Relaxed surfaces of MgGaCoO4 (Imma)

Miller indices refer to the conventional cell with roughly a = 5.7 Å, b = 5.8 Å, c = 8.2 Å. A slab's termination, or an adsorbate's site, needn't be the most stable one. Unless it was free, the lattice is the bulk crystal's, which may come from another functional.

A (110) slab with CO added as an adsorbate (1 C, 8 Co, 8 Ga, 8 Mg and 33 O atoms), relaxed in r2SCAN with the first 15 atoms held:
58
Lattice="8.1294 0 0 0 8.1603 0 0 0 22.4488" pbc="T T F"
O 2.15 1.914 6.798
O 6.325 2.159 6.753
Ga 0.366 2.316 6.757
O 2.002 6.342 6.829
O 0.119 0.224 6.881
Mg 4.211 2.067 6.875
O 6.236 5.917 6.897
Mg 0.042 6.234 6.889
O 4.282 4.049 6.951
Co 6.141 4.131 7.046
O 8.08 4.123 6.972
Co 2.104 0.01 7.066
O 3.934 0.064 7.144
Ga 3.153 5.26 7.764
Ga 6.918 0.938 8.023
O 0.118 2.172 8.791
O 2.134 0.073 8.918
O 4.152 1.938 8.878
Mg 2.19 2.127 8.942
Co 0.086 4.125 8.904
O 2.004 4.14 8.937
O 6.276 4.075 8.904
O 8.093 6.039 8.928
Mg 6.052 6.111 8.872
Co 4.055 0.026 9.011
O 4.073 6.271 9.034
O 5.958 8.095 9.146
Ga 5.136 2.98 9.984
Ga 1.072 7.051 9.964
O 0.247 4.014 10.795
O 2.128 2.192 10.913
Co 2.15 4.108 10.94
Co 6.118 0.048 11.034
O 4.198 0.061 11.008
O 6.244 1.959 11.01
O 4.07 4.155 11.028
Mg 4.009 6.209 11.01
O 8.057 8.153 11.037
Mg 0.152 2.029 11.066
O 2.044 6.018 11.092
O 6.084 6.252 11.146
Ga 7.4 5.007 11.909
Ga 3.047 1.183 12.179
O 2.28 4.141 12.805
Co 0.059 0.055 12.895
Co 4.113 4.086 12.877
O 6.253 0.06 12.966
O 8.104 1.838 13.044
Mg 6.165 2.156 13.043
O 6.087 4.272 13.049
O 1.921 8.131 12.995
O 4.203 2.256 13.117
Mg 1.992 6.135 13.127
O 4.083 5.991 13.151
O 7.965 6.238 13.191
Ga 5.861 6.408 13.182
C 2.116 6.437 15.503
O 2.281 6.776 16.562

A (110) slab with CO added as an adsorbate (1 C, 8 Co, 8 Ga, 8 Mg and 33 O atoms), relaxed in r2SCAN with the first 15 atoms held:
58
Lattice="8.1294 0 0 0 8.1603 0 0 0 22.4488" pbc="T T F"
O 2.15 1.914 6.798
O 6.325 2.159 6.753
Ga 0.366 2.316 6.757
O 2.002 6.342 6.829
O 0.119 0.224 6.881
Mg 4.211 2.067 6.875
O 6.236 5.917 6.897
Mg 0.042 6.234 6.889
O 4.282 4.049 6.951
Co 6.141 4.131 7.046
O 8.08 4.123 6.972
Co 2.104 0.01 7.066
O 3.934 0.064 7.144
Ga 3.153 5.26 7.764
Ga 6.918 0.938 8.023
O 0.113 2.18 8.793
Mg 6.044 6.128 8.847
O 2.142 0.063 8.941
O 4.167 1.935 8.895
Mg 2.205 2.112 8.922
Co 0.065 4.143 8.907
O 6.262 4.089 8.921
O 8.083 6.05 8.944
Co 4.061 0.021 9.014
O 2 4.142 8.991
O 4.069 6.263 9.046
O 5.962 8.105 9.167
Ga 5.108 3.017 10.01
Ga 1.054 7.073 9.983
O 0.165 4.039 10.792
Mg 0.115 2.029 10.884
O 2.099 2.161 10.902
Co 2.064 4.064 10.928
O 4.211 0.03 11.032
O 8.074 0.054 11.009
Mg 3.985 6.154 11.01
Co 6.14 0.08 11.063
O 6.248 2.007 11.063
O 3.978 4.115 11.059
O 1.998 5.982 11.14
O 6.054 6.294 11.215
Ga 7.369 5.094 11.926
Ga 3.111 1.145 12.131
O 1.892 3.952 12.906
Co 0.119 0.097 12.995
O 6.323 0.151 13.022
O 0.225 2.308 12.984
Co 4.107 4.07 13.002
O 1.972 0.026 13.064
Mg 6.139 2.232 13.059
O 6.063 4.34 13.113
Mg 1.97 6.229 13.132
O 4.193 2.226 13.152
O 4.002 5.979 13.192
O 7.994 6.319 13.217
Ga 5.78 6.499 13.223
C 1.113 3.072 13.656
O 1.23 3.069 14.852

A (110) slab with CO added as an adsorbate (1 C, 8 Co, 8 Ga, 8 Mg and 33 O atoms), relaxed in r2SCAN with the first 15 atoms held:
58
Lattice="8.1294 0 0 0 8.1603 0 0 0 22.4488" pbc="T T F"
O 2.15 1.914 6.798
O 6.325 2.159 6.753
Ga 0.366 2.316 6.757
O 2.002 6.342 6.829
O 0.119 0.224 6.881
Mg 4.211 2.067 6.875
O 6.236 5.917 6.897
Mg 0.042 6.234 6.889
O 4.282 4.049 6.951
Co 6.141 4.131 7.046
O 8.08 4.123 6.972
Co 2.104 0.01 7.066
O 3.934 0.064 7.144
Ga 3.153 5.26 7.764
Ga 6.918 0.938 8.023
O 0.116 2.173 8.789
O 2.136 0.073 8.917
O 4.15 1.937 8.878
Mg 2.186 2.123 8.94
Co 0.084 4.125 8.904
O 2.003 4.135 8.933
O 6.275 4.077 8.904
O 8.091 6.039 8.93
Mg 6.057 6.117 8.866
Co 4.057 0.026 9.011
O 4.082 6.271 9.026
O 5.962 8.099 9.156
Ga 5.136 2.981 9.979
Ga 1.041 7.082 9.974
O 0.241 4.007 10.797
O 2.124 2.191 10.912
Co 2.143 4.106 10.927
Co 6.131 0.049 11.048
O 4.202 0.058 11.014
O 6.238 1.964 11.016
O 4.065 4.156 11.023
Mg 4.007 6.209 10.992
O 8.067 0.002 11.062
Mg 0.147 2.008 11.069
O 2.043 6.016 11.056
O 6.086 6.261 11.156
Ga 7.413 5.028 11.904
Ga 3.056 1.181 12.162
O 2.266 4.14 12.796
Co 4.095 4.094 12.872
O 6.251 0.045 12.984
Mg 6.141 2.181 13.031
O 6.078 4.31 13.05
O 1.954 8.115 12.992
Co 0.052 0.048 13.059
O 8.081 1.907 13.053
O 4.191 2.264 13.114
O 4.048 5.993 13.143
Mg 1.989 6.135 13.054
O 8.001 6.221 13.208
Ga 5.831 6.387 13.182
C 0.233 0.446 14.75
O 0.418 0.791 15.817

A (110) slab (8 Co, 8 Ga, 8 Mg and 32 O atoms), relaxed in r2SCAN with the first 15 atoms held:
56
Lattice="8.1294 0 0 0 8.1603 0 0 0 22.4488" pbc="T T F"
O 2.15 1.914 6.798
O 6.325 2.159 6.753
Ga 0.366 2.316 6.757
O 2.002 6.342 6.829
O 0.119 0.224 6.881
Mg 4.211 2.067 6.875
O 6.236 5.917 6.897
Mg 0.042 6.234 6.889
O 4.282 4.049 6.951
Co 6.141 4.131 7.046
O 8.08 4.123 6.972
Co 2.104 0.01 7.066
O 3.934 0.064 7.144
Ga 3.153 5.26 7.764
Ga 6.918 0.938 8.023
O 0.117 2.172 8.791
O 2.135 0.074 8.917
O 4.152 1.937 8.88
Mg 2.189 2.126 8.944
Co 0.084 4.125 8.905
O 2.004 4.138 8.935
O 6.275 4.074 8.905
O 8.091 6.04 8.926
Mg 6.054 6.112 8.87
Co 4.056 0.027 9.011
O 4.078 6.271 9.029
O 5.96 8.096 9.15
Ga 5.137 2.978 9.988
Ga 1.066 7.058 9.958
O 0.243 4.016 10.796
O 2.126 2.191 10.915
Co 2.147 4.107 10.934
Co 6.119 0.045 11.041
O 4.199 0.059 11.01
O 6.241 1.959 11.019
O 4.069 4.154 11.028
Mg 4.015 6.207 11.001
O 8.058 8.153 11.041
Mg 0.149 2.032 11.075
O 2.051 6.018 11.066
O 6.086 6.252 11.154
Ga 7.41 5.016 11.922
Ga 3.047 1.183 12.183
O 2.272 4.144 12.801
Co 0.062 0.049 12.899
Co 4.103 4.09 12.879
O 6.254 0.044 12.974
O 8.098 1.835 13.048
O 1.923 8.129 12.996
Mg 6.163 2.153 13.057
O 4.203 2.261 13.115
O 6.082 4.3 13.065
O 4.056 5.993 13.149
Mg 1.993 6.147 13.07
O 8.009 6.237 13.191
Ga 5.839 6.397 13.189

A (110) slab with H2O added as an adsorbate (8 Co, 8 Ga, 2 H, 8 Mg and 33 O atoms), relaxed in r2SCAN with the first 15 atoms held:
59
Lattice="8.1294 0 0 0 8.1603 0 0 0 22.4488" pbc="T T F"
O 2.15 1.914 6.798
O 6.325 2.159 6.753
Ga 0.366 2.316 6.757
O 2.002 6.342 6.829
O 0.119 0.224 6.881
Mg 4.211 2.067 6.875
O 6.236 5.917 6.897
Mg 0.042 6.234 6.889
O 4.282 4.049 6.951
Co 6.141 4.131 7.046
O 8.08 4.123 6.972
Co 2.104 0.01 7.066
O 3.934 0.064 7.144
Ga 3.153 5.26 7.764
Ga 6.918 0.938 8.023
O 0.114 2.174 8.796
O 2.137 0.076 8.915
O 4.152 1.936 8.881
Mg 2.187 2.128 8.941
Co 0.079 4.129 8.911
O 1.997 4.139 8.933
O 6.273 4.077 8.904
O 8.088 6.043 8.923
Mg 6.057 6.115 8.866
Co 4.06 0.026 9.011
O 4.085 6.27 9.024
O 5.964 8.096 9.153
Ga 1.069 7.057 9.949
Ga 5.143 2.975 9.984
O 0.225 4.04 10.814
O 2.116 2.189 10.911
Co 2.137 4.105 10.927
O 4.203 0.056 11.011
O 6.245 1.956 11.019
O 4.066 4.144 11.021
O 2.067 6.016 11.038
Mg 4.03 6.199 10.991
O 8.065 8.143 11.05
Co 6.126 0.035 11.051
Mg 0.144 2.041 11.078
O 6.087 6.267 11.179
Ga 7.386 5.069 11.944
Ga 3.055 1.185 12.166
O 2.266 4.115 12.789
Co 0.091 0.043 12.906
Co 4.088 4.074 12.871
O 6.259 0.012 12.971
Mg 6.163 2.161 13.037
Mg 2.021 6.14 13.025
O 1.941 8.14 13.003
O 8.092 1.819 13.059
O 4.208 2.25 13.119
O 6.078 4.321 13.073
O 3.987 5.98 13.121
O 0.041 6.199 13.213
Ga 5.711 6.415 13.324
H 7.458 6.141 14.563
O 6.581 6.259 15.122
H 6.644 7.116 15.561

A (110) slab with H2O added as an adsorbate (8 Co, 8 Ga, 2 H, 8 Mg and 33 O atoms), relaxed in r2SCAN with the first 15 atoms held:
59
Lattice="8.1294 0 0 0 8.1603 0 0 0 22.4488" pbc="T T F"
O 2.15 1.914 6.798
O 6.325 2.159 6.753
Ga 0.366 2.316 6.757
O 2.002 6.342 6.829
O 0.119 0.224 6.881
Mg 4.211 2.067 6.875
O 6.236 5.917 6.897
Mg 0.042 6.234 6.889
O 4.282 4.049 6.951
Co 6.141 4.131 7.046
O 8.08 4.123 6.972
Co 2.104 0.01 7.066
O 3.934 0.064 7.144
Ga 3.153 5.26 7.764
Ga 6.918 0.938 8.023
O 0.116 2.173 8.79
O 2.136 0.073 8.917
O 4.15 1.937 8.88
Mg 2.185 2.124 8.944
Co 0.084 4.125 8.905
O 2.003 4.136 8.937
O 6.275 4.076 8.905
O 8.091 6.039 8.928
Mg 6.056 6.115 8.867
Co 4.057 0.025 9.01
O 4.081 6.27 9.027
O 5.961 8.097 9.151
Ga 5.136 2.981 9.981
Ga 1.047 7.075 9.969
O 0.24 4.011 10.798
O 2.119 2.189 10.918
Co 2.142 4.107 10.933
Co 6.128 0.046 11.043
O 4.201 0.057 11.009
O 6.24 1.962 11.017
O 4.065 4.153 11.027
Mg 4.014 6.207 10.997
O 8.065 0.002 11.055
Mg 0.146 2.019 11.079
O 2.048 6.02 11.059
O 6.084 6.258 11.154
Ga 7.402 5.023 11.909
Ga 3.056 1.168 12.161
O 2.265 4.148 12.803
Co 4.096 4.095 12.877
Co 0.051 0.037 12.989
O 6.254 0.051 12.971
Mg 6.123 2.165 13.029
O 1.95 8.126 13.018
O 8.079 1.91 13.067
O 4.179 2.262 13.118
O 6.075 4.297 13.054
O 4.058 5.994 13.149
Mg 1.988 6.144 13.055
O 7.995 6.231 13.197
Ga 5.844 6.401 13.199
H 0.162 1.408 14.371
O 0.172 0.457 14.886
H 1.116 0.314 15.046

A (110) slab with H2O added as an adsorbate (8 Co, 8 Ga, 2 H, 8 Mg and 33 O atoms), relaxed in r2SCAN with the first 15 atoms held:
59
Lattice="8.1294 0 0 0 8.1603 0 0 0 22.4488" pbc="T T F"
O 2.15 1.914 6.798
O 6.325 2.159 6.753
Ga 0.366 2.316 6.757
O 2.002 6.342 6.829
O 0.119 0.224 6.881
Mg 4.211 2.067 6.875
O 6.236 5.917 6.897
Mg 0.042 6.234 6.889
O 4.282 4.049 6.951
Co 6.141 4.131 7.046
O 8.08 4.123 6.972
Co 2.104 0.01 7.066
O 3.934 0.064 7.144
Ga 3.153 5.26 7.764
Ga 6.918 0.938 8.023
O 0.116 2.17 8.812
O 2.125 0.063 8.919
O 4.159 1.942 8.887
Mg 2.203 2.119 8.942
O 6.286 4.063 8.897
O 8.113 6.023 8.899
Mg 6.081 6.098 8.911
Co 4.051 0.023 8.995
Co 0.079 4.13 8.955
O 1.994 4.131 8.972
O 4.081 6.271 8.99
O 5.944 8.1 9.113
Ga 5.174 2.981 9.987
Ga 1.065 7 9.965
Mg 0.114 2.014 10.914
O 2.103 2.176 10.926
Co 2.155 4.102 10.932
Mg 4.07 6.18 10.943
O 4.194 0.048 10.982
Co 6.118 0.012 10.994
O 6.247 1.939 11.023
O 0.274 4.021 10.997
O 4.082 4.116 11.028
O 6.059 6.304 10.98
O 8.077 8.148 11.009
O 2.118 6.019 11.052
Ga 3.072 1.13 12.112
O 2.234 4.183 12.823
Ga 6.097 6.101 12.84
Co 4.156 4.035 12.872
Ga 0.04 4.295 12.9
Co 0.091 8.039 12.852
O 6.321 8.047 12.904
O 8.066 1.75 12.985
Mg 6.056 1.991 13.008
Mg 2.217 6.214 13.035
O 1.95 8.132 13.027
O 4.147 2.193 13.145
O 6.169 4.141 13.061
O 4.214 5.91 13.053
O 8.118 6.176 13.201
H 0.383 2.153 13.77
O 0.3 3.611 14.611
H 1.241 3.695 14.798

A (110) slab (8 Co, 8 Ga, 8 Mg and 32 O atoms), relaxed in r2SCAN with the first 15 atoms held:
56
Lattice="8.1294 0 0 0 8.1603 0 0 0 22.4488" pbc="T T F"
O 2.15 1.914 6.798
O 6.325 2.159 6.753
Ga 0.366 2.316 6.757
O 2.002 6.342 6.829
O 0.119 0.224 6.881
Mg 4.211 2.067 6.875
O 6.236 5.917 6.897
Mg 0.042 6.234 6.889
O 4.282 4.049 6.951
Co 6.141 4.131 7.046
O 8.08 4.123 6.972
Co 2.104 0.01 7.066
O 3.934 0.064 7.144
Ga 3.153 5.26 7.764
Ga 6.918 0.938 8.023
O 0.118 2.167 8.801
O 2.124 0.058 8.922
O 4.153 1.942 8.883
Mg 2.2 2.113 8.94
Co 0.082 4.129 8.942
O 6.283 4.065 8.895
O 8.116 6.028 8.9
Mg 6.083 6.099 8.923
Co 4.051 0.02 9.001
O 2.008 4.13 8.97
O 4.082 6.265 9.006
O 5.947 8.1 9.12
Ga 5.155 2.989 9.983
Ga 1.061 7 9.98
Mg 0.098 2.005 10.9
O 2.101 2.182 10.921
O 0.272 4.026 10.885
Co 2.146 4.106 10.925
Co 6.121 0.021 11.008
O 4.196 0.056 10.989
O 6.229 1.944 11.003
Mg 4.078 6.187 10.978
O 6.067 6.31 11.003
O 8.082 8.156 11.035
O 4.07 4.111 11.064
O 2.122 6.018 11.058
Ga 3.075 1.152 12.121
Ga 0.079 4.047 12.787
Co 0.118 0.034 12.883
Co 4.149 4.027 12.91
O 2.11 4.182 12.855
Ga 6.168 6.093 12.861
O 6.349 8.092 12.919
Mg 6.078 1.993 13.006
O 8.059 2.055 12.996
Mg 2.149 6.207 13.046
O 1.954 8.157 13.029
O 6.181 4.134 13.128
O 4.223 5.9 13.071
O 4.158 2.194 13.16
O 8.116 6.067 13.235
